Relaxed structures from a DFT study of a single Ir adatom on Ir(111) under 3% of biaxial compression

They can include metastable forms and reference structures, such as a clean host or a free molecule. Learned potentials proposed many of the starting structures, and made any amorphous part.

A clean slab (Ir64), relaxed in r2SCAN+rVV10 with the first 32 atoms held:
64
Lattice="10.5189 0 0 5.2594 9.1096 0 0 0 22.1" pbc="T T F"
Ir 1.315 0.759 2
Ir 3.945 0.759 2
Ir 6.574 0.759 2
Ir 9.204 0.759 2
Ir 2.63 3.037 2
Ir 5.259 3.037 2
Ir 7.889 3.037 2
Ir 10.519 3.037 2
Ir 3.945 5.314 2
Ir 6.574 5.314 2
Ir 9.204 5.314 2
Ir 11.834 5.314 2
Ir 5.259 7.591 2
Ir 7.889 7.591 2
Ir 10.519 7.591 2
Ir 13.149 7.591 2
Ir 2.63 1.518 4.214
Ir 5.259 1.518 4.214
Ir 7.889 1.518 4.214
Ir 10.519 1.518 4.214
Ir 3.945 3.796 4.214
Ir 6.574 3.796 4.214
Ir 9.204 3.796 4.214
Ir 11.834 3.796 4.214
Ir 5.259 6.073 4.214
Ir 7.889 6.073 4.214
Ir 10.519 6.073 4.214
Ir 13.149 6.073 4.214
Ir 6.574 8.35 4.214
Ir 9.204 8.35 4.214
Ir 11.834 8.35 4.214
Ir 14.463 8.35 4.214
Ir 0 0 6.44
Ir 2.63 0 6.44
Ir 5.259 0 6.44
Ir 7.889 0 6.44
Ir 1.315 2.277 6.44
Ir 3.945 2.277 6.44
Ir 6.574 2.277 6.44
Ir 9.204 2.277 6.44
Ir 2.63 4.555 6.44
Ir 5.259 4.555 6.44
Ir 7.889 4.555 6.44
Ir 10.519 4.555 6.44
Ir 3.945 6.832 6.44
Ir 6.574 6.832 6.44
Ir 9.204 6.832 6.44
Ir 11.834 6.832 6.44
Ir 1.315 0.759 8.652
Ir 3.945 0.759 8.652
Ir 6.574 0.759 8.652
Ir 9.204 0.759 8.652
Ir 2.63 3.037 8.652
Ir 5.259 3.037 8.652
Ir 7.889 3.037 8.652
Ir 10.519 3.037 8.652
Ir 3.945 5.314 8.652
Ir 6.574 5.314 8.652
Ir 9.204 5.314 8.652
Ir 11.834 5.314 8.652
Ir 5.259 7.591 8.652
Ir 7.889 7.591 8.652
Ir 10.519 7.591 8.652
Ir 13.149 7.591 8.652

A clean slab (Ir64), relaxed in PBEsol with the first 32 atoms held:
64
Lattice="10.509 0 0 5.2545 9.101 0 0 0 22.0792" pbc="T T F"
Ir 1.314 0.758 1.998
Ir 3.941 0.758 1.998
Ir 6.568 0.758 1.998
Ir 9.195 0.758 1.998
Ir 2.627 3.034 1.998
Ir 5.255 3.034 1.998
Ir 7.882 3.034 1.998
Ir 10.509 3.034 1.998
Ir 3.941 5.309 1.998
Ir 6.568 5.309 1.998
Ir 9.195 5.309 1.998
Ir 11.823 5.309 1.998
Ir 5.255 7.584 1.998
Ir 7.882 7.584 1.998
Ir 10.509 7.584 1.998
Ir 13.136 7.584 1.998
Ir 2.627 1.517 4.21
Ir 5.254 1.517 4.21
Ir 7.882 1.517 4.21
Ir 10.509 1.517 4.21
Ir 3.941 3.792 4.21
Ir 6.568 3.792 4.21
Ir 9.195 3.792 4.21
Ir 11.823 3.792 4.21
Ir 5.255 6.067 4.21
Ir 7.882 6.067 4.21
Ir 10.509 6.067 4.21
Ir 13.136 6.067 4.21
Ir 6.568 8.343 4.21
Ir 9.195 8.343 4.21
Ir 11.823 8.343 4.21
Ir 14.45 8.343 4.21
Ir 0 0 6.435
Ir 2.627 0 6.435
Ir 5.255 0 6.435
Ir 7.882 0 6.435
Ir 1.314 2.275 6.435
Ir 3.941 2.275 6.435
Ir 6.568 2.275 6.435
Ir 9.195 2.275 6.435
Ir 2.627 4.551 6.435
Ir 5.255 4.551 6.435
Ir 7.882 4.551 6.435
Ir 10.509 4.551 6.435
Ir 3.941 6.826 6.435
Ir 6.568 6.826 6.435
Ir 9.195 6.826 6.435
Ir 11.823 6.826 6.435
Ir 1.314 0.758 8.642
Ir 3.941 0.758 8.642
Ir 6.568 0.758 8.642
Ir 9.195 0.758 8.642
Ir 2.627 3.034 8.642
Ir 5.255 3.034 8.642
Ir 7.882 3.034 8.642
Ir 10.509 3.034 8.642
Ir 3.941 5.309 8.642
Ir 6.568 5.309 8.642
Ir 9.195 5.309 8.642
Ir 11.823 5.309 8.642
Ir 5.255 7.584 8.642
Ir 7.882 7.584 8.642
Ir 10.509 7.584 8.642
Ir 13.136 7.584 8.642

A clean slab (Ir64), relaxed in RPBE with the first 32 atoms held:
64
Lattice="10.6626 0 0 5.3313 9.2341 0 0 0 22.4021" pbc="T T F"
Ir 1.333 0.769 2.027
Ir 3.998 0.769 2.027
Ir 6.664 0.769 2.027
Ir 9.33 0.769 2.027
Ir 2.666 3.078 2.027
Ir 5.331 3.078 2.027
Ir 7.997 3.078 2.027
Ir 10.663 3.078 2.027
Ir 3.999 5.387 2.027
Ir 6.664 5.387 2.027
Ir 9.33 5.387 2.027
Ir 11.995 5.387 2.027
Ir 5.331 7.695 2.027
Ir 7.997 7.695 2.027
Ir 10.663 7.695 2.027
Ir 13.328 7.695 2.027
Ir 2.666 1.539 4.271
Ir 5.331 1.539 4.271
Ir 7.997 1.539 4.271
Ir 10.663 1.539 4.271
Ir 3.998 3.848 4.271
Ir 6.664 3.848 4.271
Ir 9.33 3.848 4.271
Ir 11.995 3.848 4.271
Ir 5.331 6.156 4.271
Ir 7.997 6.156 4.271
Ir 10.663 6.156 4.271
Ir 13.328 6.156 4.271
Ir 6.664 8.465 4.271
Ir 9.33 8.465 4.271
Ir 11.995 8.465 4.271
Ir 14.661 8.465 4.271
Ir 0 0 6.525
Ir 2.666 0 6.525
Ir 5.331 0 6.525
Ir 7.997 0 6.525
Ir 1.333 2.308 6.525
Ir 3.998 2.308 6.525
Ir 6.664 2.308 6.525
Ir 9.33 2.308 6.525
Ir 2.666 4.617 6.525
Ir 5.331 4.617 6.525
Ir 7.997 4.617 6.525
Ir 10.663 4.617 6.525
Ir 3.999 6.926 6.525
Ir 6.664 6.926 6.525
Ir 9.33 6.926 6.525
Ir 11.995 6.926 6.525
Ir 1.333 0.769 8.766
Ir 3.998 0.769 8.766
Ir 6.664 0.769 8.766
Ir 9.33 0.769 8.766
Ir 2.666 3.078 8.766
Ir 5.331 3.078 8.766
Ir 7.997 3.078 8.766
Ir 10.663 3.078 8.766
Ir 3.999 5.387 8.766
Ir 6.664 5.387 8.766
Ir 9.33 5.387 8.766
Ir 11.995 5.387 8.766
Ir 5.331 7.695 8.766
Ir 7.997 7.695 8.766
Ir 10.663 7.695 8.766
Ir 13.328 7.695 8.766
